Relaxed structures: amorphous Si71Mg29 oxide

A learned potential made each cell by melting and quenching, and set its density. DFT then relaxed only the atoms.

A cell of the glass (Mg9O51Si21), relaxed in r2SCAN:
81
Lattice="10.3887 0 0 0 10.3887 0 0 0 10.3887" pbc="T T T"
Mg 4.328 1.129 0.223
Si 10.285 3.701 0.234
O 10.216 10.228 0.249
O 3.857 4.625 0.397
Si 7.035 6.799 0.822
O 1.31 4.042 0.923
O 9.137 3.522 1.352
O 0.157 6.452 1.448
O 6.401 8.139 1.415
Si 2.84 4.045 1.485
O 3.186 2.448 1.596
O 3.468 0.007 1.769
O 7.536 5.609 1.929
Si 10.231 10.222 1.896
Mg 4.2 8.531 2.036
O 2.571 7.537 2.098
Mg 6.728 10.023 2.242
O 0.986 0.955 2.264
O 8.801 0.265 2.535
Si 2.6 1.164 2.472
O 5.927 1.439 2.504
Si 8.405 4.377 2.511
Si 1.068 7.366 2.485
O 0.243 8.781 2.512
O 2.988 4.796 2.93
O 5.325 4.017 3.253
O 7.688 3.167 3.378
Si 6.094 2.621 3.533
O 5.367 9.143 3.549
O 9.556 4.738 3.576
O 4.809 6.61 3.833
Si 4.285 5.06 3.948
Mg 8.976 1.642 3.961
O 2.696 1.696 4.036
O 0.855 6.624 4.014
Si 0.299 5.168 4.622
Si 5.054 8.047 4.652
O 1.343 3.931 4.886
O 0.229 1.537 5.04
Si 1.609 2.308 5.102
O 5.95 2.264 5.119
O 3.636 8.376 5.387
O 4.227 4.762 5.546
O 1.032 9.266 5.628
O 8.236 1.198 5.74
O 6.227 7.862 5.746
Mg 0.06 7.579 5.882
O 10.039 5.64 6.021
Mg 9.824 0.041 6.262
Si 7.037 2.092 6.345
Si 2.436 8.886 6.32
O 8.83 8.554 6.399
O 2.271 2.241 6.656
O 7.433 3.634 6.808
Mg 5.974 5.084 6.809
Si 7.383 7.995 6.918
Mg 3.165 4.139 7.133
O 1.949 7.581 7.207
O 2.96 10.112 7.234
Mg 8.8 4.985 7.393
O 7.455 6.416 7.369
O 6.343 1.283 7.579
Si 2.278 1.041 7.879
O 6.827 9.048 8.045
O 0.638 0.595 8.092
O 1.814 5.1 8.071
O 4.721 4.79 8.263
Si 1.976 6.603 8.531
Si 6.87 0.177 8.676
O 8.512 0.535 8.773
O 3.027 1.546 9.159
O 0.648 7.186 9.349
Si 9.977 0.816 9.372
O 3.387 6.803 9.37
Si 4.49 5.595 9.643
O 10.239 2.378 9.724
O 9.765 4.972 9.7
O 6.053 0.338 10.042
O 5.915 6.116 10.232
Si 9.945 6.518 10.337
O 8.442 7.12 10.376

A cell of the glass (Mg8O50Si21), relaxed in r2SCAN:
79
Lattice="10.3204 0 0 0 10.3204 0 0 0 10.3204" pbc="T T T"
Si 8.565 8.827 0.024
O 2.991 1.484 0.235
O 0.567 2.758 0.381
Mg 1.799 5.738 0.392
O 4.863 9.034 0.638
O 7.378 9.728 0.638
O 2.883 4.104 0.67
O 1.236 7.687 0.701
O 8.561 4.238 0.766
Si 2.122 2.718 0.918
Si 6.96 4.134 1.078
O 9.075 7.841 1.206
Si 6.129 9.371 1.633
O 6.408 5.535 1.681
Si 0.142 7.185 1.763
O 0.441 5.606 1.931
O 6.767 2.914 2.161
O 2.061 2.214 2.476
O 6.368 8.076 2.522
O 6.031 0.381 2.587
Si 6.389 6.505 3.008
O 1.412 9.939 3.075
Si 6.303 1.848 3.246
O 0.432 7.601 3.34
Si 1.736 1.112 3.591
O 4.946 6.225 3.72
Mg 0.752 5.438 3.912
O 7.653 6.247 3.904
O 4.938 2.275 4.003
O 3.046 8.027 4.009
Si 1.543 8.602 3.999
O 0.506 1.617 4.488
O 7.342 1.898 4.543
Si 3.678 6.617 4.642
O 2.916 0.836 4.661
O 9.84 4.049 4.692
O 2.481 5.572 4.71
Si 4.193 1.578 5.241
Mg 8.506 5.466 5.336
Si 0.027 2.767 5.48
O 1.016 8.763 5.527
Si 7.639 2.57 5.982
O 10.177 6.301 6.047
O 5.072 0.446 6.059
O 4.267 6.935 6.148
O 3.796 2.745 6.286
O 7.529 4.123 6.322
O 9.15 2.002 6.373
O 1.137 3.243 6.587
Si 0.203 7.805 6.558
O 6.832 7.392 6.786
O 9.154 8.661 6.87
O 6.702 2.042 7.271
Si 2.578 2.969 7.329
Si 5.343 6.877 7.338
Si 5.863 0.639 7.45
Si 7.746 8.422 7.615
Mg 1.095 5.434 7.66
O 7.141 9.971 7.711
O 1.046 7.52 7.906
O 2.405 1.487 8.065
O 5.527 5.474 8.076
O 2.793 4.284 8.198
Mg 6.929 4.008 8.29
Mg 9.009 1.085 8.425
O 5.003 8.108 8.402
O 4.882 0.795 8.719
O 8.872 2.939 8.935
O 7.964 7.894 9.13
Si 3.318 0.732 9.188
O 2.942 9.437 9.333
O 0.263 5.018 9.405
Mg 1.057 8.713 9.431
Mg 4.309 4.841 9.608
O 9.659 9.809 9.594
Si 4.109 8.214 9.764
Si 9.742 3.778 10.041
O 3.532 6.743 10.036
O 6.087 3.851 10.064

A cell of the glass (Mg9O51Si21), relaxed in r2SCAN:
81
Lattice="10.3887 0 0 0 10.3887 0 0 0 10.3887" pbc="T T T"
Si 3.412 10.15 0.004
O 7.362 9.741 0.306
Si 7.984 8.206 0.412
O 1.395 7.353 0.612
O 6.335 1.862 0.95
O 9.661 5.735 0.902
O 9.262 1.935 0.954
O 6.961 7.188 1.264
Si 6.192 5.772 1.364
Si 0.032 7.047 1.422
O 9.364 8.365 1.409
O 3.307 9.772 1.542
O 7.174 4.458 1.702
Si 6.55 2.969 2.131
Si 9.369 2.14 2.555
O 5.18 5.832 2.621
O 2.145 1.338 2.91
O 10.258 3.424 2.928
Mg 9.375 5.157 2.913
O 5.194 3.274 2.962
O 0.304 6.774 2.996
Si 2.735 10.262 3.003
O 7.754 2.4 3.094
Mg 10.119 9.342 3.34
O 9.612 0.827 3.395
O 2.906 4.712 3.427
Mg 1.776 3.078 3.484
O 1.683 9.113 3.492
Si 4.495 4.677 3.566
Mg 2.116 6.964 3.904
O 4.14 10.315 3.906
O 3.873 7.458 4.542
Mg 7.982 0.964 4.673
O 8.617 9.323 4.724
O 8.972 5.175 4.867
O 4.968 4.715 5.15
Si 4.598 0.363 5.364
O 6.09 1.005 5.549
O 1.411 2.991 5.457
O 1.482 6.161 5.787
Mg 0.368 4.588 5.889
Si 4.161 7.92 6.005
O 3.35 1.161 6.067
Si 8.976 8.618 6.108
Si 8.395 5.693 6.277
O 8.07 7.293 6.347
O 0.154 8.318 6.252
O 4.949 9.378 6.288
Si 1.926 1.851 6.467
O 8.613 1.878 6.513
Si 5.397 5.28 6.594
O 0.698 0.751 6.679
O 7.009 4.876 6.785
O 5.147 6.855 6.779
Si 1.362 7.388 6.809
O 2.774 8.177 6.831
O 8.664 9.824 7.242
Mg 6.585 10.383 7.247
Si 9.596 0.863 7.318
O 9.518 5.261 7.352
O 2.176 2.602 7.887
Mg 7.591 2.967 7.885
O 4.732 4.568 7.906
O 1.079 7.128 8.413
O 6.818 1.243 8.766
O 9.752 1.282 8.868
O 8.705 3.65 9.349
Mg 9.2 5.672 9.327
Si 4.215 4.973 9.412
O 3.287 6.283 9.438
Si 2.285 2.597 9.495
O 8.371 7.472 9.456
O 2.837 8.912 9.511
Si 2.175 7.446 9.589
Si 9.726 2.542 9.918
O 2.603 1.115 10.022
O 3.424 3.666 9.952
O 4.961 10.371 9.974
O 0.855 3.113 10.067
Si 6.424 0.633 10.238
O 5.489 5.312 10.356

A cell of the glass (Mg8O50Si21), relaxed in r2SCAN:
79
Lattice="10.3204 0 0 0 10.3204 0 0 0 10.3204" pbc="T T T"
Si 0.218 6.047 0.224
O 7.985 3.095 0.326
O 5.52 3.91 0.45
Mg 5.61 5.886 0.485
O 0.104 9.5 0.509
O 4.911 0.698 0.556
O 1.734 6.13 0.805
Si 3.101 7.016 0.84
Si 10.184 0.72 1.041
O 3.145 8.545 1.135
O 7.354 8.998 1.229
Si 6.836 3.596 1.33
O 9.525 6.496 1.43
Mg 6.86 0.586 1.759
O 1.214 1.245 1.773
O 7.248 5.095 1.885
O 8.92 0.593 2.023
O 4.129 6.312 1.994
Mg 3.985 9.949 2.168
O 6.644 2.555 2.528
Si 8.589 5.766 2.509
Mg 8.742 8.944 2.727
O 5.724 10.168 3.23
Si 1.639 1.317 3.324
O 9.478 4.648 3.29
O 8.142 6.973 3.538
O 2.621 0.072 3.59
O 2.503 2.684 3.557
Si 3.8 6.473 3.67
O 2.512 7.324 3.97
O 0.286 1.414 4.23
O 3.769 4.899 4.18
Mg 6.472 3.182 4.404
O 5.072 7.164 4.436
O 10.133 9.253 4.519
O 7.92 0.22 4.626
Si 6.246 0.173 4.715
Si 2.668 3.827 4.67
Mg 1.847 8.973 4.735
O 7.013 4.935 4.839
O 1.259 4.574 4.927
Si 9.975 4.627 4.854
Si 9.562 0.37 4.989
Si 7.84 6.261 5.077
O 5.696 1.595 5.28
O 9.297 3.362 5.603
O 9.377 5.959 5.564
O 5.59 9.392 5.787
Si 5.573 7.745 5.874
O 7.144 7.361 6.013
O 3.177 3.113 6.091
O 9.629 1.004 6.513
O 2.619 10.024 6.463
Mg 4.197 1.12 6.58
Si 9.807 2.573 6.932
O 4.764 7.078 7.122
O 0.945 3.156 7.334
Si 2.488 3.628 7.56
O 2.83 5.229 7.587
O 2.371 7.726 7.792
Si 2.254 9.349 7.886
Si 3.498 6.627 8.058
O 8.889 3.001 8.198
O 5.133 1.169 8.338
O 0.693 9.535 8.307
O 3.092 2.928 8.807
O 3.308 9.819 9.02
O 8.485 8.938 9.134
O 5.88 9.081 9.321
O 0.09 7.196 9.431
Si 10.064 8.794 9.394
Si 4.834 10.286 9.379
O 3.894 6.56 9.699
Mg 4.616 2.505 9.788
Si 9.324 3.148 9.753
O 7.004 6.834 10.009
Si 7.198 8.402 10.04
O 10.082 1.774 10.123
O 10.149 4.537 10.057

A cell of the glass (Mg9O51Si21), relaxed in r2SCAN:
81
Lattice="10.3887 0 0 0 10.3887 0 0 0 10.3887" pbc="T T T"
O 2.738 6.776 0.126
O 7.353 2.63 0.22
O 9.158 0.825 0.358
O 8.128 7.002 0.431
Si 2.26 10.192 0.392
O 2.657 1.391 0.658
Mg 1.385 5.489 0.826
Si 3.857 7.722 0.791
O 3.357 9.232 1.119
O 0.889 9.955 1.225
O 5.884 4.64 1.253
O 2.665 4.119 1.485
Si 9.761 10.328 1.513
Si 8.997 7.359 1.707
Si 2.75 2.539 1.808
O 0.053 6.644 1.762
O 8.973 8.967 1.839
O 4.299 6.99 2.191
O 4.214 2.499 2.544
Mg 4.432 4.727 2.465
O 9.632 0.77 2.954
O 1.648 2.217 2.977
O 8.411 6.854 3.198
O 6.118 0.946 3.642
O 0.223 4.384 3.734
Mg 10.351 6.227 3.71
Si 4.377 7.214 3.812
Si 5.062 2.076 3.873
Mg 7.876 1.215 4.112
Si 1.019 3.122 4.177
O 5.75 3.558 4.226
O 5.944 7.483 4.154
O 3.838 5.793 4.339
O 3.501 8.488 4.267
O 1.196 9.785 4.28
Si 0.013 0.433 4.386
Si 7.402 6.935 4.512
O 1.277 7.155 4.771
O 0.243 1.918 5.035
Si 2.047 8.57 5.003
O 4.03 1.779 5.088
O 7.391 5.431 5.076
O 8.091 2.813 5.205
O 9.077 10.304 5.185
O 2.165 3.606 5.27
Si 6.918 3.905 5.323
O 8.146 7.9 5.555
Mg 2.33 5.671 5.682
Si 3.036 2.491 6.163
Si 8.572 9.235 6.391
O 2.273 8.901 6.545
Mg 9.388 2.701 6.766
O 7.227 10.048 6.818
O 6.386 3.794 6.852
O 2.282 1.41 6.992
O 10.26 4.353 7.007
O 3.834 3.545 7.146
O 9.711 9.017 7.426
O 1.526 6.349 7.497
O 5.356 1.431 7.661
Mg 3.157 10.234 7.654
Si 5.274 3.086 7.769
Si 6.245 0.092 8.016
O 4.419 6.656 7.97
Mg 1.021 8.36 7.958
Si 0.335 5.349 8.139
O 5.099 9.285 8.09
O 8.673 1.947 8.335
O 7.006 7.395 8.46
Si 5.397 7.693 8.644
O 9.517 6.377 8.658
Mg 2.955 5.749 8.838
O 2.103 9.727 9.242
O 5.274 3.568 9.292
Si 8.025 6.427 9.304
O 6.969 0.288 9.429
O 1.162 4.801 9.421
O 7.443 4.945 9.439
Si 8.085 1.483 9.715
O 5.169 7.807 10.248
Si 6.485 3.984 10.354

A cell of the glass (Mg9O51Si21), relaxed in r2SCAN:
81
Lattice="10.3887 0 0 0 10.3887 0 0 0 10.3887" pbc="T T T"
O 9.368 5.002 0.078
Si 5.712 5.101 0.206
Si 0.281 1.137 0.424
O 2.663 8.419 0.412
O 1.595 5.268 0.633
Mg 0.697 8.384 0.681
O 4.648 6.035 0.918
O 9.617 2.184 1.1
O 6.963 4.62 1.139
Si 8.438 5.219 1.341
Mg 3.165 4.665 1.537
O 1.299 0.709 1.632
O 8.265 6.796 1.669
O 2.962 2.806 1.926
Mg 3.741 7.524 2.039
Si 9.579 2.842 2.585
O 9.177 4.455 2.63
O 10.209 8.255 2.571
Si 1.994 1.835 2.665
O 7.651 9.109 2.804
Si 8.621 7.802 2.867
O 3.361 5.911 3.152
O 4.958 9.088 3.222
O 0.631 2.642 3.299
O 2.283 8.458 3.276
O 8.409 2.163 3.412
Si 6.393 9.559 3.728
Si 0.886 7.966 3.882
O 2.505 1.142 4.046
O 0.921 6.283 4.001
O 6.434 0.75 4.108
Mg 3.345 9.812 4.092
O 8.621 7.151 4.314
Si 2.457 5.661 4.44
Si 7.728 1.544 4.723
Mg 9.637 5.532 4.761
O 2.465 4.217 5.013
O 6.801 8.934 5.232
O 0.415 8.616 5.26
Mg 1.632 2.59 5.35
O 8.785 0.625 5.518
O 7.269 2.762 5.69
O 2.651 6.742 5.699
Mg 8.969 9.032 5.77
O 10.273 3.559 6.036
O 4.38 8.575 6.239
Si 5.954 8.85 6.601
O 6.638 5.107 6.663
O 9.786 6.035 6.696
Mg 9.761 1.701 6.93
Si 3.502 7.323 6.887
O 1.391 1.511 7.035
Si 7.114 3.603 7.057
Si 9.939 4.545 7.305
O 6.625 7.627 7.403
O 6.074 10.201 7.467
O 4.456 6.224 7.552
Si 6.059 6.15 7.748
Mg 0.276 7.545 7.694
O 8.539 3.816 7.808
O 9.358 9.013 7.8
O 5.99 2.928 7.968
O 2.58 7.932 8.093
O 8.872 1.143 8.496
Si 2.124 1.432 8.463
O 3.468 2.343 8.49
O 0.61 4.663 8.528
O 2.573 10.317 8.886
Si 8.89 10.039 8.978
Si 4.943 2.524 9.122
Si 5.972 10.093 9.114
O 6.401 5.732 9.253
Si 3.167 8.903 9.365
O 4.805 8.959 9.358
O 1.074 1.873 9.626
O 0.291 7.095 9.614
O 7.426 9.619 9.642
O 5.465 1.106 9.734
Si 0.465 5.499 9.96
O 4.907 3.718 10.211
O 10.023 10.053 10.3
